Relaxed crystal structures

Si2ON2 (Pbcn), relaxed in r2SCAN:
{"group": "Pbcn", "cell": {"a": 8.898, "b": 5.504, "c": 4.854}, "sites": [["Si", "8d", 0.1768, 0.1506, 0.2946], ["N", "8d", 0.2187, 0.1239, 0.6395], ["O", "4c", 0, 0.2104, 0.25]]}

MgB2C2 (Pbcn), relaxed in r2SCAN:
{"group": "Pbcn", "cell": {"a": 7.375, "b": 5.42, "c": 4.74}, "sites": [["Mg", "4c", 0, 0.1673, 0.25], ["B", "8d", 0.2543, 0.3769, 0.0877], ["C", "8d", 0.2655, 0.3741, 0.4202]]}

CaB2C2 (Pbcn), relaxed in r2SCAN:
{"group": "Pbcn", "cell": {"a": 8.666, "b": 5.43, "c": 4.766}, "sites": [["Ca", "4c", 0, 0.2091, 0.25], ["B", "8d", 0.2589, 0.377, 0.0815], ["C", "8d", 0.2672, 0.3742, 0.4124]]}

BeB2C2 (Pbcn), relaxed in r2SCAN:
{"group": "Pbcn", "cell": {"a": 6.938, "b": 5.309, "c": 4.551}, "sites": [["Be", "4c", 0, 0.4702, 0.25], ["B", "8d", 0.2492, 0.3698, 0.66], ["C", "8d", 0.1982, 0.3763, -0.006]]}

YbB2C2 (Pbcn), relaxed in r2SCAN:
{"group": "Pbcn", "cell": {"a": 8.44, "b": 5.433, "c": 4.778}, "sites": [["Yb", "4c", 0, 0.2036, 0.25], ["B", "8d", 0.2601, 0.3772, 0.0852], ["C", "8d", 0.2667, 0.3742, 0.4153]]}

Ge2ON2 (Pbcn), relaxed in r2SCAN:
{"group": "Pbcn", "cell": {"a": 9.347, "b": 5.765, "c": 5.126}, "sites": [["Ge", "8d", 0.1751, 0.1552, 0.31], ["N", "8d", 0.2078, 0.1276, 0.6596], ["O", "4c", 0, 0.2491, 0.25]]}
